Relaxed point defects in SrGa4O7 (C2/c)

Each is one defect in a periodic cell, named by the atoms that it adds and removes. Nearby atoms may have rearranged, and its site needn't be the most stable one. Unless it was free, the lattice is the bulk crystal's, which may come from another functional.

Fe in place of one Ga atom (FeGa31O56Sr8, charge -3), loosely relaxed in r2SCAN:
96
Lattice="-1.5549 9.2149 5.4971 -1.5549 -9.2149 5.4971 11.9332 0 5.4912" pbc="T T T"
Sr -0.213 1.709 1.31
Ga 1.951 -0.789 1.595
O 0.884 -0.175 2.925
O 1.48 -3.904 3.344
O 0.108 2.435 3.536
Ga 4.056 -0.613 4.013
Sr -0.81 -1.565 4.062
Ga 7.28 -0.578 4.074
O 5.667 0.29 4.148
Ga 0.331 -5.162 4.193
Ga 0.235 4.081 4.214
Fe 1.149 1.114 4.344
O 3.856 -2.29 4.681
O 2.924 0.49 4.954
O 3.549 -5.063 5.26
O 3.555 4.172 5.254
O 0.177 0.387 5.766
O 6.493 -4.16 5.865
O 7.749 -0.552 5.912
O 0.663 -5.336 6.067
O 0.678 3.927 6.07
O -0.008 -2.439 6.261
O 6.548 2.245 6.301
O -0.081 6.839 6.3
Ga 9.501 -0.777 6.538
Ga 2.459 3.659 6.637
Ga 2.445 -5.508 6.658
Sr -1.67 1.736 6.741
Ga 3.309 0.466 6.753
Ga 6.523 0.518 6.843
Ga -0.447 -4.053 6.94
Sr 4.606 -2.913 6.936
Sr 4.589 6.293 6.947
O 4.935 -0.376 6.972
Ga -0.421 5.195 6.972
Ga 0.46 -0.863 7.07
Ga 6.874 -5.399 7.203
Ga 6.863 3.802 7.202
O 2.942 -7.066 7.477
O 9.926 -2.288 7.462
O 2.979 2.112 7.459
O 2.21 8.472 7.632
O 2.239 -0.784 7.703
O 8.596 -5.048 7.849
O 9.789 0.515 7.832
O 8.593 4.15 7.828
O 2.76 -4.269 8.008
O 2.783 4.889 7.997
O -0.646 -0.395 8.468
O 5.723 -5.105 8.616
O 5.748 4.103 8.635
O 6.99 0.488 8.678
O -0.105 -3.98 8.814
O -0.814 2.435 8.98
O 5.769 6.914 9.027
O 5.713 -2.301 9.052
Ga 8.73 0.83 9.293
Ga 1.673 -3.796 9.413
Ga 1.718 5.391 9.403
O 10.695 -4.22 9.561
Sr -2.519 -1.657 9.585
Ga 2.555 -0.607 9.552
Ga 5.739 -0.573 9.574
O 10.619 5.062 9.616
Sr 3.843 -6.384 9.682
Ga 9.089 -5.104 9.69
O 4.14 0.308 9.712
Sr 3.857 2.835 9.669
Ga 9.054 4.101 9.669
Ga -0.342 0.867 9.793
Ga 6.057 -3.845 9.948
Ga 6.079 5.377 9.957
O 9.018 -6.841 10.181
O 2.165 -2.238 10.238
O 8.948 2.382 10.218
O 1.434 0.667 10.407
O 7.802 -4.061 10.575
O 9.137 -0.406 10.628
O 7.816 5.152 10.61
O 9.066 8.789 10.616
O -1.446 0.39 11.171
O 4.926 -4.172 11.363
O 6.239 -0.515 11.409
O 5.006 2.261 11.798
Ga 7.992 -0.738 12.034
O 9.876 -4.901 12.26
Ga 1.772 0.525 12.275
Ga 4.968 0.528 12.315
O 9.921 4.288 12.347
Ga 8.284 -4.006 12.407
O 3.369 -0.369 12.4
Ga 8.326 5.191 12.446
O 8.315 -2.284 12.942
O 8.323 0.522 13.367
O 5.423 0.489 14.157
Ga 7.166 0.824 14.769

One interstitial H atom (Ga16HO28Sr4), relaxed in r2SCAN with the lattice free:
49
Lattice="2.986 -0.0002 -11.0227 8.2366 -4.6154 -5.4383 -16.4976 -0.0354 10.87" pbc="T T T"
O 8.948 -4.205 -14.016
Ga 7.875 -3.821 -12.579
O 4.426 -2.389 -10.197
Ga 4.403 -4.005 -9.423
O 0.792 -2.406 -9.067
O 7.486 -4.225 -8.498
O 4.654 -4.057 -7.601
O 1.859 -4.376 -7.005
Ga 6.447 -3.849 -7.034
Sr 1.858 -1.793 -6.885
Ga -3.272 -0.639 -6.831
Ga -2.685 -3.853 -6.703
O -0.91 -4.069 -6.113
O 0.006 -0.457 -5.827
H -5.337 -0.097 -5.381
O -3.799 -4.216 -5.292
O -2.834 -0.625 -4.979
O 2.876 -2.418 -4.682
Ga -1.053 -0.867 -4.392
O -5.562 -0.181 -4.372
Ga -0.486 -4.082 -4.283
Sr -5.674 -2.97 -4.185
Ga 2.705 -4.075 -3.988
O -0.624 -2.432 -3.564
O -8.395 -0.677 -3.431
O 3.102 -4.039 -2.14
O -4.644 -2.268 -2.017
Ga -7.984 -0.634 -1.577
Sr 0.399 -1.795 -1.376
Ga -4.789 -0.619 -1.295
O 0.294 -4.474 -1.21
Ga -4.221 -3.839 -1.187
O -8.17 -2.291 -0.893
O -2.444 -4.087 -0.593
O -1.456 -0.471 -0.267
O -5.273 -4.244 0.255
O -4.37 -0.63 0.531
Ga -2.599 -0.839 1.123
Ga -2.083 -4.048 1.258
Sr -7.139 -2.911 1.306
O -7.13 -0.337 1.34
Ga -11.698 -0.832 1.475
O -9.917 -0.633 2.044
O -12.789 -0.457 2.903
O -6.082 -2.285 3.494
Ga -9.585 -0.664 3.862
O -9.665 -2.293 4.636
Ga -13.174 -0.89 7.008
O -14.243 -0.498 8.444

One interstitial Fe atom (FeGa24O42Sr6, net moment 3.2 μB), relaxed in r2SCAN with the lattice free:
73
Lattice="-0.0393 -9.248 0.0137 -8.2728 13.8287 5.4981 -20.1408 41.5292 -0.0598" pbc="T T T"
O -5.258 5.018 0.307
O -11.983 18.827 0.265
O -18.707 32.714 0.267
O -4.357 -0.523 0.501
O -11.068 13.248 0.509
O -17.792 27.086 0.495
O -5.416 2.231 0.812
O -12.078 16.051 0.811
O -18.828 29.91 0.778
Ga -2.6 -0.732 1.092
Ga -9.309 12.992 1.101
Ga -16.018 26.841 1.084
Ga -2.037 -4.143 1.329
Sr -7.199 6.282 1.342
Ga -8.726 9.737 1.318
Ga -15.42 23.582 1.331
O -20.545 36.605 1.349
O -7.116 8.86 1.398
Ga -5.55 9.803 1.419
Sr -13.847 20.14 1.383
O -13.812 22.718 1.368
Ga -12.221 23.616 1.418
Sr -20.54 34.028 1.368
Ga -18.937 37.477 1.404
Ga -4.954 3.773 1.649
Ga -11.647 17.617 1.632
Ga -18.368 31.465 1.611
O -8.907 11.424 1.929
O -15.607 25.277 1.909
O -22.601 39.104 1.897
O -9.879 17.845 2.214
O -16.603 31.699 2.198
O -23.313 45.498 2.186
O -15.699 28.069 2.435
O -22.36 41.934 2.424
O -8.981 14.219 2.459
Fe -24.277 48.434 2.701
O -6.091 4.155 3.049
O -12.752 18.021 3.038
O -19.471 31.87 3.014
O -5.139 0.591 3.288
O -11.849 14.389 3.276
O -18.571 28.244 3.259
O -19.545 34.665 3.544
O -5.851 6.986 3.579
O -12.845 20.812 3.564
Ga -16.803 28.472 3.841
Ga -23.497 42.316 3.824
Ga -10.084 14.625 3.862
Ga -9.514 8.612 4.07
O -7.906 9.485 4.122
Sr -7.912 12.06 4.105
Ga -16.23 22.473 4.055
Ga -13.031 22.507 4.143
O -14.639 23.371 4.103
Sr -14.604 25.948 4.091
Ga -22.901 36.286 4.056
O -21.335 37.229 4.074
Sr -21.251 39.807 4.132
Ga -26.414 50.232 4.146
Ga -19.725 36.351 4.155
Ga -12.433 19.248 4.39
Ga -19.142 33.097 4.372
Ga -25.851 46.821 4.381
O -9.624 16.179 4.695
O -16.374 30.038 4.663
O -23.036 43.858 4.662
O -10.659 19.003 4.979
O -17.383 32.841 4.965
O -24.094 46.613 4.972
O -9.744 13.376 5.206
O -16.468 27.261 5.209
O -23.194 41.07 5.164

One interstitial Ni atom (Ga24NiO42Sr6), relaxed in r2SCAN with the lattice free:
73
Lattice="-0.0262 9.229 -0.0095 8.2416 13.8256 -5.5134 -20.0954 -41.4733 0.0135" pbc="T T T"
O 2.97 9.596 -5.274
O -10.393 -17.981 -5.243
O -3.699 -4.198 -5.233
O 3.894 13.415 -5.099
O -9.505 -14.385 -4.995
O -2.792 -0.568 -5.011
O -10.538 -20.794 -4.706
O -3.797 -6.985 -4.73
O 2.798 6.871 -4.7
Ga -7.747 -14.668 -4.388
Ga -1.045 -0.839 -4.393
Ga 5.576 13.033 -4.408
Sr 1.162 1.696 -4.152
Ga -0.466 5.145 -4.2
Ga 6.182 18.925 -4.208
Sr -12.241 -25.932 -4.115
O -12.278 -23.337 -4.127
Ga -10.67 -22.476 -4.077
Sr -5.543 -12.139 -4.131
O -5.526 -9.568 -4.086
Ga -7.133 -8.709 -4.13
Ga -3.946 -8.66 -4.097
O 1.134 4.268 -4.138
Ga 2.712 5.188 -4.084
Ga -10.087 -19.228 -3.898
Ga -3.378 -5.43 -3.891
Ga 3.295 8.414 -3.884
O -7.339 -16.237 -3.576
O -0.664 -2.411 -3.567
O -14.274 -30.095 -3.538
O -15.038 -23.748 -3.296
O -8.341 -19.061 -3.256
O -1.621 -5.226 -3.277
O -14.078 -27.261 -3.044
O -7.424 -13.444 -3.035
O -0.708 0.378 -3.037
Ni 4.097 11.506 -2.77
O -11.192 -18.84 -2.489
O -4.476 -5.018 -2.49
O 2.178 8.799 -2.482
O -3.559 0.599 -2.27
O -10.279 -13.236 -2.248
O 3.138 5.286 -2.229
O -11.236 -16.051 -1.959
O 2.373 11.633 -1.988
O -4.562 -2.225 -1.949
Ga -15.196 -26.876 -1.642
Ga -8.522 -13.032 -1.635
Ga -1.813 0.766 -1.628
Ga -14.612 -23.65 -1.442
O -13.035 -22.73 -1.387
Sr -13.062 -20.158 -1.374
Ga -7.954 -9.802 -1.429
Ga -4.767 -9.753 -1.395
O -6.375 -8.894 -1.44
Sr -6.358 -6.323 -1.395
Ga -1.23 4.014 -1.449
O 0.377 4.875 -1.398
Sr 0.341 7.47 -1.411
Ga -18.082 -37.387 -1.318
Ga -11.434 -23.607 -1.325
Ga -17.477 -31.495 -1.118
Ga -10.855 -17.623 -1.133
Ga -4.154 -3.794 -1.138
O -14.698 -25.333 -0.825
O -8.103 -11.477 -0.796
O -1.362 2.332 -0.819
O -9.108 -17.894 -0.514
O -2.395 -4.077 -0.53
O -15.794 -31.877 -0.426
O -14.87 -28.058 -0.251
O -8.201 -14.264 -0.293
O -1.508 -0.481 -0.283

One interstitial Li atom (Ga24LiO42Sr6), relaxed in r2SCAN with the lattice free:
73
Lattice="-0.0588 9.2128 0.0099 8.2262 13.7607 -5.4473 -20.0575 -41.3287 -0.1133" pbc="T T T"
O -10.395 -17.995 -5.252
O -3.742 -4.15 -5.238
O 3.015 9.563 -5.205
O -9.497 -14.364 -5.008
O -2.838 -0.618 -5.005
O 3.866 13.154 -4.957
O -3.456 -6.985 -4.753
O -10.443 -20.768 -4.735
Li -1.549 2.181 -4.664
O 2.92 6.787 -4.68
Ga -7.726 -14.579 -4.423
Ga -1.056 -0.803 -4.427
Ga 5.658 12.949 -4.42
Sr -12.198 -25.853 -4.232
O -12.245 -23.301 -4.202
Sr -5.548 -12.034 -4.192
O -5.563 -9.468 -4.172
Ga -7.181 -8.623 -4.186
Ga -0.437 5.227 -4.152
Ga 6.222 18.921 -4.179
Ga -10.635 -22.444 -4.114
Ga -3.946 -8.644 -4.124
Sr 1.37 1.712 -4.123
O 1.128 4.276 -4.132
Ga 2.758 5.109 -4.054
Ga -10.045 -19.209 -3.893
Ga -3.406 -5.345 -3.892
Ga 3.323 8.342 -3.84
O -13.923 -29.927 -3.702
O -7.281 -16.141 -3.598
O -0.618 -2.311 -3.51
O -14.986 -32.711 -3.36
O -1.64 3.982 -3.353
O -8.347 -9.784 -3.264
O -0.902 0.723 -3.336
O -14.073 -27.158 -3.175
O -7.415 -13.305 -3.097
O -11.14 -18.81 -2.483
O -4.497 -5.04 -2.488
O 2.165 8.808 -2.483
O -10.282 -13.198 -2.268
O -3.564 -8.606 -2.274
O 3.121 14.36 -2.207
O -11.275 -15.999 -2.041
O -4.605 -2.236 -1.983
O 2.132 11.561 -1.906
Ga -15.162 -26.754 -1.752
Ga -8.519 -12.979 -1.685
Ga -1.841 0.841 -1.724
Ga -14.614 -23.493 -1.512
Sr -13.032 -20.079 -1.477
Ga -1.223 4.031 -1.476
Ga -18.074 -37.3 -1.411
Ga -11.438 -23.548 -1.408
O -13.01 -22.618 -1.437
Ga -7.976 -9.756 -1.408
Ga -4.729 -9.767 -1.367
O -6.351 -8.929 -1.404
Sr -6.35 -6.342 -1.389
O 0.379 4.903 -1.413
Sr 0.374 7.434 -1.305
Ga -17.514 -31.341 -1.203
Ga -10.828 -17.532 -1.181
Ga -4.124 -3.788 -1.167
O -14.758 -25.187 -0.925
O -1.399 2.362 -0.84
O -8.375 -11.41 -0.69
O -15.766 -31.601 -0.599
O -9.067 -17.75 -0.553
O -2.357 -4.035 -0.594
O -14.841 -27.977 -0.391
O -8.153 -14.233 -0.378
O -1.494 -0.436 -0.43

One interstitial Cl atom (ClGa24O42Sr6, net moment 1 μB), relaxed in r2SCAN with the lattice free:
73
Lattice="-0.0107 -9.2539 0.0199 -8.2932 13.8595 5.5149 12.9747 -41.58 -22.0164" pbc="T T T"
Ga 11.002 -45.643 -20.655
O 10.794 -43.96 -20.05
O 9.809 -37.531 -19.79
O 10.702 -41.151 -19.563
Ga 9.607 -40.746 -18.156
Ga 10.197 -37.52 -17.95
Ga 7.238 -36.158 -17.625
O 10 -39.188 -17.312
O 8.99 -36.423 -17.018
O 6.12 -36.6 -16.246
O 7.134 -32.79 -16.057
O 6.037 -30.087 -15.655
Ga 8.858 -33.119 -15.428
O 4.309 -32.675 -15.094
Ga 5.902 -31.779 -15.067
Sr 4.298 -26.008 -15.114
Ga 6.479 -28.512 -14.869
O 8.257 -28.306 -14.29
Cl 7.271 -25.407 -13.755
O 5.365 -28.107 -13.468
O 6.274 -31.762 -13.201
O 4.966 -25.365 -12.736
O 3.475 -22.734 -12.369
Sr 3.497 -29.441 -12.341
Ga 5.075 -23.595 -12.293
Ga 5.673 -26.949 -12.063
O 1.665 -18.845 -11.31
O 4.573 -27.363 -10.666
O 5.541 -23.644 -10.472
O 4.531 -20.88 -10.179
Ga 1.162 -22.613 -9.683
O 2.762 -23.474 -9.606
Sr 2.74 -16.768 -9.635
Ga 4.334 -22.548 -9.541
Ga 4.923 -19.322 -9.335
O 1.272 -20.844 -9.24
O 0.873 -18.102 -8.508
O 3.829 -18.917 -7.928
O 3.737 -16.108 -7.441
Ga -0.241 -17.697 -7.107
Sr 1.94 -20.2 -6.862
Ga 0.336 -14.429 -6.909
O 1.928 -13.533 -6.882
Ga 3.528 -14.425 -6.835
O 0.2 -16.121 -6.321
O -0.897 -13.418 -5.918
O 0.117 -9.608 -5.73
O 3.041 -18.061 -5.198
Ga -1.001 -10.051 -4.351
O 1.177 -14.193 -4.093
Ga -0.433 -13.336 -4.1
Sr 1.168 -7.518 -4.13
O -0.612 -11.631 -3.545
O -1.616 -5.213 -3.217
O -0.7 -8.831 -2.992
O -3.571 -8.677 -2.186
Ga -1.809 -8.441 -1.591
Ga -1.208 -5.196 -1.379
O 0.379 -4.295 -1.381
Sr 0.388 -10.97 -1.345
Ga -4.148 -3.807 -1.086
O -1.4 -6.876 -0.761
O -2.391 -4.051 -0.48
O -1.485 -0.427 -0.276
O -4.347 -0.577 0.52
O -5.337 2.248 0.801
Ga -2.59 -0.822 1.126
Ga -5.53 0.568 1.419
Ga -4.929 3.812 1.631
O -6.037 4.202 3.033
O -5.121 0.585 3.258
O -6.125 7.002 3.586
Ga -6.304 8.707 4.141

One interstitial N atom (Ga24NO42Sr6, net moment 1 μB), relaxed in r2SCAN with the lattice free:
73
Lattice="-0.0299 -9.2358 0.0043 -8.2648 13.8243 5.5241 -20.1054 41.4954 0.0162" pbc="T T T"
O -5.273 5.009 0.29
O -11.969 18.843 0.336
O -18.691 32.677 0.326
O -4.347 -0.613 0.529
O -11.051 22.461 0.572
O -17.756 36.173 0.58
O -12.035 16.048 0.849
O -5.361 2.215 0.858
N -18.441 29.797 0.954
Ga -2.593 -0.825 1.139
Ga -9.313 13.019 1.142
Ga -16.004 26.85 1.156
Sr -7.142 6.318 1.42
O -7.131 8.889 1.4
Ga -8.726 9.766 1.361
Ga -5.522 9.75 1.425
Sr -13.857 20.148 1.404
O -13.821 22.725 1.43
Ga -15.402 23.626 1.358
Sr -20.571 33.966 1.428
O -20.56 36.506 1.438
Ga -22.138 37.423 1.364
Ga -12.228 23.613 1.475
Ga -18.93 37.29 1.514
Ga -4.961 3.797 1.655
Ga -11.639 17.614 1.68
Ga -18.316 31.54 1.725
O -8.895 11.453 1.963
O -15.515 25.308 1.976
O -22.225 39.113 1.967
O -9.881 17.876 2.279
O -16.572 31.8 2.312
O -23.317 45.563 2.28
O -8.995 14.235 2.501
O -15.719 28.091 2.499
O -22.38 41.886 2.509
O -6.085 4.25 3.022
O -12.748 18.001 3.08
O -19.463 31.851 3.103
O -5.098 0.457 3.247
O -11.846 14.39 3.32
O -18.572 28.174 3.359
O -6.174 6.984 3.614
O -12.827 20.798 3.583
O -19.546 34.633 3.617
Ga -10.089 14.639 3.913
Ga -16.807 28.473 3.92
Ga -23.493 42.306 3.909
Ga -9.489 8.647 4.126
Sr -7.893 12.139 4.088
Ga -22.922 36.319 4.124
O -7.903 9.547 4.205
Ga -16.189 22.496 4.152
Ga -12.999 22.474 4.21
O -14.589 23.367 4.216
Sr -14.584 25.943 4.185
O -21.328 37.207 4.196
Sr -21.308 39.775 4.194
Ga -26.395 50.176 4.248
Ga -19.749 36.299 4.265
Ga -12.426 19.236 4.419
Ga -25.852 46.912 4.441
Ga -19.14 33.078 4.457
O -9.677 16.204 4.734
O -16.386 30.043 4.731
O -22.974 43.858 4.693
O -10.671 19.002 5.028
O -17.378 32.847 5.043
O -24.091 46.669 5.043
O -9.756 13.405 5.255
O -16.47 27.25 5.27
O -23.177 41.094 5.276
O -25.967 43.607 5.383

One interstitial Al atom (AlGa24O42Sr6), relaxed in r2SCAN with the lattice free:
73
Lattice="-0.0764 9.2354 0.0138 8.2483 13.7765 -5.519 -20 -41.3917 0.0136" pbc="T T T"
O -10.286 -17.944 -5.226
O -3.597 -4.131 -5.203
O 3.057 9.671 -5.2
O -9.4 -14.243 -5.016
O -2.742 -0.509 -4.993
O 3.913 13.271 -5.004
O -3.734 -6.94 -4.719
O 2.984 6.867 -4.736
O -10.835 -20.689 -4.513
Ga -7.64 -14.572 -4.419
Ga -0.974 -0.784 -4.417
Ga 5.678 12.969 -4.446
Sr -12.079 -25.863 -4.159
Ga -13.738 -22.393 -4.198
O -5.486 -9.528 -4.167
Ga -7.075 -8.623 -4.186
Sr 1.221 1.757 -4.19
Ga -0.41 5.195 -4.192
O -12.177 -23.339 -4.138
Ga -10.595 -22.43 -4.095
Sr -5.359 -12.092 -4.123
Ga -3.885 -8.628 -4.105
O 1.199 4.317 -4.109
Ga 2.804 5.185 -4.125
Ga -3.3 -5.389 -3.87
Ga 3.384 8.42 -3.884
Ga -10.045 -19.174 -3.85
O -13.95 -29.971 -3.56
O -7.232 -16.163 -3.637
O -0.581 -2.361 -3.597
O -8.243 -18.975 -3.311
O -1.605 4.058 -3.28
O -14.942 -23.477 -3.224
O -13.91 -27.192 -3.096
O -7.309 -13.344 -3.071
O -0.626 0.423 -3.044
O -4.422 -4.959 -2.475
O -11.081 -18.711 -2.428
O 2.333 8.681 -2.379
O -3.544 0.637 -2.255
O -10.191 -13.181 -2.25
O 3.194 14.419 -2.248
O 2.193 11.602 -1.966
O -11.22 -15.96 -1.926
O -4.519 -2.176 -1.936
Ga -14.996 -26.858 -1.714
Ga -8.427 -12.952 -1.662
Ga -1.779 0.865 -1.677
Al -14.492 -23.442 -1.495
O -12.944 -22.681 -1.387
Sr -12.88 -20.088 -1.416
Ga -7.884 -9.701 -1.448
O -6.268 -8.84 -1.418
Sr -6.314 -6.272 -1.396
Ga -1.193 4.091 -1.438
Ga 2.005 4.055 -1.378
O 0.422 4.962 -1.383
Sr 0.203 7.531 -1.371
Ga -11.315 -23.514 -1.329
Ga -4.665 -9.724 -1.348
Ga -17.423 -31.346 -1.11
Ga -10.738 -17.497 -1.086
Ga -4.089 -3.742 -1.111
O -14.771 -25.13 -0.975
O -8.04 -11.383 -0.826
O -1.349 2.408 -0.824
O -15.641 -31.746 -0.559
Ga -16.676 -34.271 -0.453
O -8.967 -17.778 -0.537
O -2.312 -3.992 -0.55
O -14.714 -27.95 -0.276
O -8.103 -14.174 -0.303
O -1.49 -0.379 -0.331

One interstitial S atom (Ga24O42SSr6), relaxed in r2SCAN with the lattice free:
73
Lattice="-0.0347 9.2537 -0.0071 8.2431 13.8536 -5.5614 -20.0281 -41.565 0.0976" pbc="T T T"
O -10.368 -18.099 -5.263
O 3.02 9.7 -5.257
O -3.679 -4.18 -5.209
O -9.414 -14.155 -5.094
O -2.746 -0.488 -4.973
O 3.914 13.337 -5.044
O 2.905 6.9 -4.765
O -3.82 -6.961 -4.676
O -10.551 -20.79 -4.618
Ga -7.748 -14.552 -4.41
Ga -0.995 -0.792 -4.369
Ga 5.664 13.055 -4.426
Ga -7.126 -8.783 -4.214
Sr 1.178 1.73 -4.154
Sr -12.099 -25.972 -4.06
O -12.185 -23.398 -4.083
Ga -13.784 -22.508 -4.13
Sr -5.474 -12.116 -4.106
O -5.493 -9.546 -4.104
O 1.189 4.307 -4.102
Ga -0.428 5.156 -4.112
Ga 2.766 5.221 -4.138
Ga -10.608 -22.482 -4.029
Ga -3.909 -8.638 -4.042
Ga -3.367 -5.404 -3.854
Ga 3.327 8.456 -3.926
Ga -10.044 -19.234 -3.835
O -7.377 -16.274 -3.662
O -0.607 -2.382 -3.589
O -13.99 -30.087 -3.503
O -8.284 -9.894 -3.277
O -14.939 -32.911 -3.227
O -1.618 -5.221 -3.226
O -14.021 -27.288 -2.978
O -7.327 -13.444 -3.006
O -0.69 0.419 -3.002
S -9.081 -16.166 -2.776
O -4.474 -4.997 -2.452
O 2.226 8.866 -2.527
O -11.143 -18.831 -2.424
O 3.15 14.497 -2.311
O -10.2 -22.435 -2.171
O -3.552 0.626 -2.212
O -4.516 -2.192 -1.932
O 2.144 11.667 -1.947
O -11.21 -16.043 -1.783
Ga -15.13 -26.883 -1.58
Ga -8.453 -13.048 -1.601
Ga -1.791 0.828 -1.601
O 0.337 4.979 -1.453
Ga -14.564 -23.652 -1.403
Ga -7.91 -9.788 -1.403
O -6.322 -8.878 -1.378
Ga -1.238 4.06 -1.395
Ga 1.949 4.129 -1.432
Sr 0.351 7.556 -1.384
O -12.983 -22.746 -1.331
Sr -12.993 -20.169 -1.339
Ga -4.72 -9.768 -1.314
Sr -6.378 -6.299 -1.346
Ga -11.365 -23.572 -1.239
Ga -17.492 -31.487 -1.067
Ga -4.135 -3.768 -1.108
Ga -10.775 -17.672 -1.031
O -7.966 -11.484 -0.818
O -1.372 2.383 -0.761
O -14.714 -25.321 -0.747
O -15.733 -31.793 -0.468
O -2.384 -4.046 -0.497
O -9.103 -18.103 -0.352
O -1.488 -0.422 -0.277
O -14.828 -28.12 -0.225
O -8.114 -14.173 -0.168

One interstitial C atom (CGa24O42Sr6), relaxed in r2SCAN with the lattice free:
73
Lattice="-0.0377 -9.2665 -0.0047 -8.2394 13.8688 5.5338 -20.0545 41.6165 0.0292" pbc="T T T"
O -5.269 5.005 0.298
O -18.664 32.792 0.344
O -11.944 18.901 0.367
O -4.34 -0.633 0.527
O -11.032 22.535 0.579
O -17.708 36.197 0.573
O -5.355 2.207 0.878
O -12.004 16.095 0.859
C -18.226 29.858 0.894
Ga -2.583 -0.841 1.132
Ga -9.303 13.056 1.121
Ga -15.966 26.925 1.148
Sr -7.139 6.327 1.398
O -7.123 8.904 1.408
Ga -8.719 9.782 1.365
Ga -5.509 9.763 1.431
Sr -13.826 20.213 1.405
O -13.793 22.796 1.443
Ga -15.363 23.722 1.366
Ga -22.083 37.519 1.383
Ga -12.203 23.689 1.488
Sr -20.522 34.055 1.454
O -20.523 36.571 1.46
Ga -18.89 37.367 1.502
Ga -4.957 3.796 1.667
Ga -11.62 17.662 1.699
Ga -18.273 31.645 1.757
O -8.889 11.482 1.936
O -15.41 25.41 1.977
O -22.127 39.223 1.962
O -9.861 17.929 2.303
O -23.27 45.711 2.31
O -16.536 31.984 2.358
O -8.974 14.251 2.503
O -15.72 28.211 2.461
O -22.334 42.001 2.508
O -6.079 4.237 3.042
O -12.726 18.048 3.103
O -19.437 31.979 3.127
O -5.091 0.422 3.244
O -11.822 14.425 3.324
O -18.534 28.227 3.362
O -6.168 6.977 3.583
O -12.797 20.85 3.602
O -19.518 34.737 3.654
Ga -10.065 14.681 3.916
Ga -16.776 28.558 3.917
Ga -23.438 42.425 3.914
Sr -7.916 12.187 4.023
Ga -9.466 8.661 4.139
Ga -22.881 36.422 4.144
O -7.877 9.567 4.212
Ga -12.958 22.53 4.226
Ga -16.148 22.57 4.169
Sr -14.537 26.007 4.214
O -21.291 37.319 4.216
Sr -21.243 39.891 4.21
O -14.543 23.432 4.257
Ga -19.711 36.41 4.279
Ga -26.33 50.278 4.256
Ga -12.396 19.286 4.438
Ga -19.1 33.184 4.488
Ga -25.804 47.043 4.464
O -9.642 16.24 4.739
O -16.343 30.133 4.723
O -22.924 43.982 4.703
O -10.64 19.047 5.05
O -17.338 32.939 5.073
O -24.041 46.803 5.075
O -9.736 13.427 5.241
O -16.422 27.342 5.272
O -23.109 41.221 5.281
O -25.836 43.74 5.366

One interstitial F atom (FGa24O42Sr6, net moment 1 μB), relaxed in r2SCAN with the lattice free:
73
Lattice="0 -9.2401 0 -8.2842 13.8601 5.3929 12.8621 -41.5804 -21.6812" pbc="T T T"
Ga 10.823 -45.641 -20.35
O 10.655 -43.967 -19.725
O 9.71 -37.616 -19.469
O 10.518 -41.142 -19.236
Ga 9.395 -40.724 -17.836
Ga 10.117 -37.694 -17.613
Ga 6.516 -32.969 -17.544
Ga 7.185 -36.19 -17.407
O 9.287 -39.157 -16.922
O 8.961 -36.343 -16.862
O 6.06 -36.562 -16.015
O 6.97 -32.934 -15.712
O 5.927 -30.108 -15.454
Ga 8.743 -33.16 -15.142
Ga 5.82 -31.768 -14.796
Sr 4.211 -26.008 -14.78
Ga 6.416 -28.54 -14.684
O 4.169 -32.607 -14.635
O 8.19 -28.314 -14.115
O 5.292 -28.083 -13.308
O 6.198 -31.723 -12.965
O 5.873 -25.297 -12.905
Sr 3.438 -29.352 -12.217
F 3.438 -25.214 -12.217
Ga 5.042 -23.834 -12.213
O 3.438 -22.742 -12.217
Ga 5.764 -26.863 -11.991
O 1.583 -18.843 -11.125
O 4.641 -27.281 -10.59
O 5.45 -23.756 -10.357
O 4.504 -20.867 -10.101
O 2.706 -23.367 -9.798
Sr 2.664 -16.768 -9.653
Ga 1.055 -22.528 -9.638
Ga 4.336 -22.541 -9.477
Ga 4.919 -19.305 -9.272
O 0.948 -20.868 -8.98
O 0.815 -18.082 -8.418
O 3.815 -18.961 -7.861
O 3.709 -16.149 -7.421
Ga -0.31 -17.71 -7.027
Ga 0.36 -14.489 -6.889
O 1.96 -13.616 -6.934
Sr 1.914 -20.24 -6.801
Ga 3.547 -14.489 -6.741
O 0.165 -16.145 -6.237
O -0.803 -13.366 -5.966
O 0.074 -9.685 -5.687
Ga -1.075 -10.118 -4.34
O 1.149 -14.229 -4.073
Ga -0.44 -13.352 -4.14
Sr 1.149 -7.591 -4.073
O -0.656 -11.681 -3.506
O -1.617 -5.266 -3.238
O -0.756 -8.865 -3.013
O -3.577 -8.7 -2.246
Ga -1.821 -8.458 -1.59
Ga -1.25 -5.249 -1.405
Sr 0.384 -11 -1.344
O 0.337 -4.375 -1.211
Ga -4.166 -3.838 -1.162
O -1.412 -6.909 -0.724
O -2.411 -4.08 -0.507
O -1.518 -0.481 -0.284
O -5.231 -4.245 0.26
O -4.371 -0.645 0.486
O -5.331 2.179 0.754
Ga -2.621 -0.824 1.126
Ga -5.547 0.508 1.387
Ga -4.912 3.742 1.587
O -6.061 4.175 2.935
O -5.184 0.494 3.214
O -6.152 6.956 3.484
